Relaxed surfaces of Bi3SeS3 (P21/m)

Miller indices refer to the conventional cell with roughly a = 9.1 Å, b = 3.9 Å, c = 11.5 Å, beta = 90.2°. A slab's termination, or an adsorbate's site, needn't be the most stable one. Unless it was free, the lattice is the bulk crystal's, which may come from another functional.

A (10-1) slab with CO2H added as an adsorbate (24 Bi, 1 C, 1 H, 2 O, 24 S and 8 Se atoms), relaxed in RPBE with the first 42 atoms held:
60
Lattice="8.0484 0 0 0 14.8473 0 0 0 28.6014" pbc="T T F"
Bi 3.614 6.957 5.326
Bi 6.492 6.963 5.331
S 3.112 6.786 7.811
S 6.984 6.793 7.819
S 1.023 10.687 7.809
S 5.048 10.688 7.806
Se 1.025 2.882 7.904
Se 5.047 2.946 7.928
S 3.039 14.244 7.964
S 7.056 14.244 7.961
Bi 3.046 9.326 9.212
Bi 7.051 9.331 9.218
Bi 1.023 12.967 9.253
Bi 5.049 12.975 9.257
Bi 3.04 1.807 9.605
Bi 7.055 1.807 9.598
Bi 1.023 5.236 9.588
Bi 5.047 5.336 9.588
S 1.024 8.06 10.906
S 5.046 8.095 10.941
S 2.988 4.246 11.078
S 7.107 4.244 11.075
Se 3.033 11.48 11.308
Se 7.063 11.487 11.32
S 1.024 0.381 11.418
S 5.049 0.388 11.419
Bi 1.02 9.859 12.85
Bi 5.051 9.894 12.881
Bi 3.033 14.229 13.147
Bi 7.063 14.268 13.179
S 3.035 8.889 14.609
S 7.061 8.894 14.608
Se 1.021 12.63 14.703
Se 5.051 12.639 14.712
S 0.976 5.036 14.953
S 5.094 5.034 14.951
S 3.037 1.185 15.079
S 7.06 1.221 15.116
Bi 3.035 3.948 16.443
Bi 7.059 4.052 16.441
Bi 1.028 7.477 16.433
Bi 5.044 7.478 16.427
Bi 0.981 0.036 16.726
Bi 3.019 11.037 16.681
Bi 7.049 11.206 16.717
Bi 5.055 0.025 16.813
S 1.028 9.888 18.026
S 5.023 9.882 18.014
Se 3.031 6.334 18.089
Se 7.059 6.39 18.119
S 5.053 2.481 18.208
S 7.055 13.48 18.208
S 1.169 2.265 18.427
S 2.995 13.668 18.429
Bi 2.03 0.599 20.195
Bi 4.905 1.661 20.645
O 4.313 4.739 21.206
C 4.068 3.542 21.801
H 3.944 5.44 21.789
O 3.517 3.406 22.876

A (10-1) slab with O added as an adsorbate (24 Bi, 1 O, 24 S and 8 Se atoms), relaxed in RPBE with the first 42 atoms held:
57
Lattice="8.0484 0 0 0 14.8473 0 0 0 28.6014" pbc="T T F"
Bi 3.614 6.957 5.326
Bi 6.492 6.963 5.331
S 3.112 6.786 7.811
S 6.984 6.793 7.819
S 1.023 10.687 7.809
S 5.048 10.688 7.806
Se 1.025 2.882 7.904
Se 5.047 2.946 7.928
S 3.039 14.244 7.964
S 7.056 14.244 7.961
Bi 3.046 9.326 9.212
Bi 7.051 9.331 9.218
Bi 1.023 12.967 9.253
Bi 5.049 12.975 9.257
Bi 3.04 1.807 9.605
Bi 7.055 1.807 9.598
Bi 1.023 5.236 9.588
Bi 5.047 5.336 9.588
S 1.024 8.06 10.906
S 5.046 8.095 10.941
S 2.988 4.246 11.078
S 7.107 4.244 11.075
Se 3.033 11.48 11.308
Se 7.063 11.487 11.32
S 1.024 0.381 11.418
S 5.049 0.388 11.419
Bi 1.02 9.859 12.85
Bi 5.051 9.894 12.881
Bi 3.033 14.229 13.147
Bi 7.063 14.268 13.179
S 3.035 8.889 14.609
S 7.061 8.894 14.608
Se 1.021 12.63 14.703
Se 5.051 12.639 14.712
S 0.976 5.036 14.953
S 5.094 5.034 14.951
S 3.037 1.185 15.079
S 7.06 1.221 15.116
Bi 3.035 3.948 16.443
Bi 7.059 4.052 16.441
Bi 1.028 7.477 16.433
Bi 5.044 7.478 16.427
Bi 1.05 0.182 16.542
Bi 3.047 10.945 16.499
Bi 7.036 11.242 16.676
S 1.061 9.894 17.931
Bi 5.39 0.142 18.043
S 4.991 9.882 17.964
Se 3.015 6.357 18.088
Se 7.066 6.435 18.116
S 1.097 2.385 18.265
S 4.933 3.157 18.414
S 7.303 13.205 18.419
S 3.034 13.831 18.705
O 5.731 0.538 20.132
Bi 1.876 0.764 20.149
Bi 4.661 2.213 20.766

A (10-1) slab (24 Bi, 24 S and 8 Se atoms), relaxed in RPBE with the first 42 atoms held:
56
Lattice="8.0484 0 0 0 14.8473 0 0 0 28.6014" pbc="T T F"
Bi 3.614 6.957 5.326
Bi 6.492 6.963 5.331
S 3.112 6.786 7.811
S 6.984 6.793 7.819
S 1.023 10.687 7.809
S 5.048 10.688 7.806
Se 1.025 2.882 7.904
Se 5.047 2.946 7.928
S 3.039 14.244 7.964
S 7.056 14.244 7.961
Bi 3.046 9.326 9.212
Bi 7.051 9.331 9.218
Bi 1.023 12.967 9.253
Bi 5.049 12.975 9.257
Bi 3.04 1.807 9.605
Bi 7.055 1.807 9.598
Bi 1.023 5.236 9.588
Bi 5.047 5.336 9.588
S 1.024 8.06 10.906
S 5.046 8.095 10.941
S 2.988 4.246 11.078
S 7.107 4.244 11.075
Se 3.033 11.48 11.308
Se 7.063 11.487 11.32
S 1.024 0.381 11.418
S 5.049 0.388 11.419
Bi 1.02 9.859 12.85
Bi 5.051 9.894 12.881
Bi 3.033 14.229 13.147
Bi 7.063 14.268 13.179
S 3.035 8.889 14.609
S 7.061 8.894 14.608
Se 1.021 12.63 14.703
Se 5.051 12.639 14.712
S 0.976 5.036 14.953
S 5.094 5.034 14.951
S 3.037 1.185 15.079
S 7.06 1.221 15.116
Bi 3.035 3.948 16.443
Bi 7.059 4.052 16.441
Bi 1.028 7.477 16.433
Bi 5.044 7.478 16.427
Bi 1.032 0.076 16.645
Bi 3.025 10.984 16.595
Bi 7.044 11.167 16.671
Bi 5.155 14.789 17.026
S 1.038 9.903 17.994
S 5.009 9.871 17.997
Se 2.999 6.369 18.066
Se 7.089 6.429 18.094
S 7.099 13.371 18.212
S 3.03 13.478 18.307
S 1.293 2.239 18.411
S 4.96 3.821 18.615
Bi 5.475 1.584 19.68
Bi 2.548 0.629 20.005

A (111) slab (36 Bi, 36 S and 12 Se atoms), relaxed in r2SCAN+rVV10:
84
Lattice="9.7339 0 0 1.731 11.874 0 0 0 34.697" pbc="T T F"
Bi 1.16 3.968 7.42
Se 7.047 3.32 7.83
S 9.852 6.227 7.884
S 3.944 0.189 8.116
S 3.182 8.956 8.127
Bi 7.018 5.959 8.693
Bi 3.271 11.427 8.745
Bi 10.459 8.629 8.822
Bi 3.865 3.399 8.908
S 0.663 2.543 9.487
S 4.427 5.86 9.617
Se 9.598 11.621 9.568
S 7.295 8.66 9.768
Bi 7.894 2.496 10.226
Bi 6.864 11.192 10.298
S 7.944 5.299 11.018
S 1.229 8.242 11.321
S 3.957 11.271 11.372
Se 5.287 2.178 11.637
Bi 2.45 2.664 11.647
Bi 8.305 7.831 12.122
Bi 11.012 10.891 12.124
Bi 5.166 5.223 12.165
S 2.606 4.971 12.951
Se 8.127 10.629 13.145
S 9.092 1.751 13.155
S 5.642 7.673 13.209
Bi 5.115 10.261 13.828
Bi 6.583 1.64 14.108
S 6.187 4.225 14.736
S 2.411 10.133 14.667
S 9.279 7.106 14.801
Se 3.523 1.189 14.888
Bi 0.57 1.15 15.579
Bi 3.348 4.136 15.562
Bi 9.403 9.609 15.603
Bi 6.788 6.689 15.724
S 0.779 3.702 16.406
Se 6.536 9.621 16.49
S 7.569 0.694 16.59
S 3.95 6.578 16.652
Bi 3.545 9.167 17.253
Bi 4.807 0.609 17.444
S 4.401 3.198 18.045
S 10.517 9.082 18.108
Se 1.815 0.155 18.207
S 7.573 6.074 18.291
Bi 1.564 3.087 18.973
Bi 8.683 0.166 19.094
Bi 5.004 5.64 19.135
Bi 7.782 8.625 19.118
Se 4.828 8.587 19.809
S 8.807 2.67 19.896
S 2.165 5.55 19.961
S 7.671 11.517 20.03
Bi 1.769 8.135 20.589
Bi 4.968 11.389 20.869
S 2.71 2.102 21.488
S 8.994 8.024 21.542
Se 1.956 11.021 21.552
S 5.746 4.805 21.746
Bi 3.186 4.553 22.532
Bi 9.781 1.944 22.575
Bi 8.804 10.759 22.573
Bi 5.901 7.112 23.05
Se 3.065 7.598 23.06
S 6.126 10.378 23.325
S 7.122 1.533 23.376
S 10.142 4.476 23.679
Bi 3.219 10.458 24.399
Bi 10.191 7.28 24.471
S 1.057 1.116 24.929
S 3.925 3.916 25.08
Se 10.218 10.029 25.129
S 7.689 7.233 25.21
Bi 4.487 6.376 25.789
Bi 7.626 1.146 25.875
Bi 1.333 3.817 26.004
Bi 6.812 10.223 25.952
S 5.169 0.82 26.57
S 4.407 9.587 26.581
S 8.234 3.549 26.813
Se 1.305 6.456 26.867
Bi 7.192 5.808 27.277

A (001) slab (6 Bi, 6 S and 2 Se atoms), relaxed in r2SCAN+rVV10:
14
Lattice="3.8926 0 0 0 8.9217 0 0 0 23.3304" pbc="T T F"
Bi 0.973 5.466 7.244
S 2.919 3.445 7.402
S 2.919 7.456 7.449
Bi 2.919 3.112 9.936
Bi 2.919 7.819 10.003
S 0.973 0.939 10.097
Se 0.973 5.401 10.114
Se 2.919 3.52 13.216
S 2.919 7.983 13.234
Bi 0.973 1.103 13.327
Bi 0.973 5.81 13.395
S 0.973 1.466 15.881
S 0.973 5.477 15.928
Bi 2.919 3.456 16.086

A (102) slab (18 Bi, 18 S and 6 Se atoms), relaxed in r2SCAN+rVV10:
42
Lattice="3.8926 0 0 0 20.9866 0 0 0 32.1769" pbc="T T F"
S 2.919 18.809 7.254
Bi 0.973 20.587 8.202
S 0.973 15.463 8.407
Bi 2.919 17.085 9.186
S 2.919 1.304 9.266
Bi 0.973 13.562 10.536
Se 0.973 19.262 10.647
Bi 2.919 0.297 11.645
Se 2.919 15.461 11.898
S 2.919 5.606 12.083
S 0.973 1.993 12.836
S 0.973 12.184 12.97
Bi 0.973 7.323 13.194
Bi 0.973 17.227 13.269
Bi 2.919 3.826 13.908
Bi 2.919 13.581 14.193
S 2.919 19.453 14.209
S 2.919 8.787 14.551
S 0.973 15.577 15.231
Se 0.973 5.493 15.399
Bi 0.973 20.973 15.371
Se 2.919 2.011 16.778
Bi 2.919 7.519 16.805
S 2.919 12.914 16.946
S 0.973 19.705 17.626
S 0.973 9.038 17.968
Bi 0.973 14.911 17.983
Bi 0.973 3.679 18.268
Bi 2.919 11.265 18.908
Bi 2.919 0.181 18.983
S 2.919 16.307 19.207
S 2.919 5.512 19.341
S 0.973 1.899 20.094
Se 0.973 13.03 20.279
Bi 0.973 7.208 20.532
Se 2.919 9.229 21.529
Bi 2.919 14.93 21.641
S 0.973 6.201 22.911
Bi 0.973 11.406 22.991
S 2.919 13.028 23.77
Bi 2.919 7.904 23.975
S 0.973 9.682 24.923

A (001) slab (6 Bi, 6 S and 2 Se atoms), relaxed in r2SCAN+rVV10:
14
Lattice="3.8926 0 0 0 8.9217 0 0 0 22.9532" pbc="T T F"
Se 2.919 2.143 7.52
Bi 0.973 4.518 7.584
S 2.919 6.605 7.574
Bi 0.973 8.692 7.584
S 0.973 0.108 10.099
S 0.973 4.176 10.098
Bi 2.919 2.142 10.376
Bi 0.973 6.59 12.577
S 2.919 4.555 12.855
S 2.919 8.623 12.854
Bi 2.919 0.039 15.369
S 0.973 2.126 15.379
Bi 2.919 4.213 15.369
Se 0.973 6.588 15.433

A (101) slab (12 Bi, 12 S and 4 Se atoms), relaxed in r2SCAN+rVV10:
28
Lattice="3.8926 0 0 0 14.3192 0 0 0 28.6745" pbc="T T F"
S 0.973 10.994 7.509
S 2.919 0.268 7.68
Bi 0.973 8.485 8.807
Bi 2.919 12.253 8.812
Bi 0.973 1.549 9.244
S 0.973 6.377 10.635
Se 2.919 9.778 10.815
S 2.919 2.696 10.903
Se 0.973 13.655 10.927
Bi 2.919 7.222 12.282
Bi 2.919 0.812 12.672
Bi 0.973 10.906 12.724
S 0.973 8.688 13.988
S 2.919 12.439 14.305
S 0.973 1.881 14.369
S 2.919 5.631 14.687
Bi 2.919 3.413 15.95
Bi 0.973 13.507 16.002
Bi 0.973 7.097 16.393
Se 2.919 0.664 17.747
S 0.973 11.623 17.771
Se 0.973 4.541 17.86
S 2.919 7.942 18.04
Bi 2.919 12.77 19.431
Bi 0.973 2.066 19.862
Bi 2.919 5.834 19.867
S 0.973 14.051 20.995
S 2.919 3.325 21.165

A (101) slab (18 Bi, 18 S and 6 Se atoms), relaxed in r2SCAN+rVV10:
42
Lattice="3.8926 0 0 0 14.3192 0 0 0 35.7457" pbc="T T F"
S 0.973 11.272 7.496
S 2.919 0.506 7.861
Bi 0.973 8.664 8.643
Bi 2.919 12.427 8.871
Bi 0.973 1.769 9.418
S 0.973 6.416 10.298
Se 2.919 9.801 10.7
Se 0.973 13.752 11.047
S 2.919 2.759 11.186
Bi 2.919 7.164 11.994
Bi 0.973 10.923 12.664
Bi 2.919 0.755 12.804
S 0.973 8.558 13.727
S 2.919 5.482 14.482
S 0.973 1.796 14.558
S 2.919 12.385 14.605
Bi 2.919 3.356 15.958
Bi 0.973 7 16.001
Bi 0.973 13.422 16.224
S 2.919 8.146 17.585
Se 0.973 4.575 17.781
Se 2.919 0.866 17.965
S 0.973 11.613 18.161
Bi 2.919 6.338 19.522
Bi 2.919 12.759 19.745
Bi 0.973 2.085 19.788
S 0.973 7.374 21.141
S 2.919 3.644 21.188
S 0.973 14.277 21.264
S 2.919 11.201 22.019
Bi 0.973 4.685 22.942
Bi 2.919 8.836 23.082
Bi 0.973 12.595 23.752
S 0.973 2.682 24.56
Se 2.919 6.007 24.699
Se 0.973 9.958 25.046
S 2.919 13.344 25.448
Bi 2.919 3.671 26.327
Bi 0.973 7.332 26.875
Bi 2.919 11.096 27.103
S 0.973 4.934 27.885
S 2.919 8.487 28.25
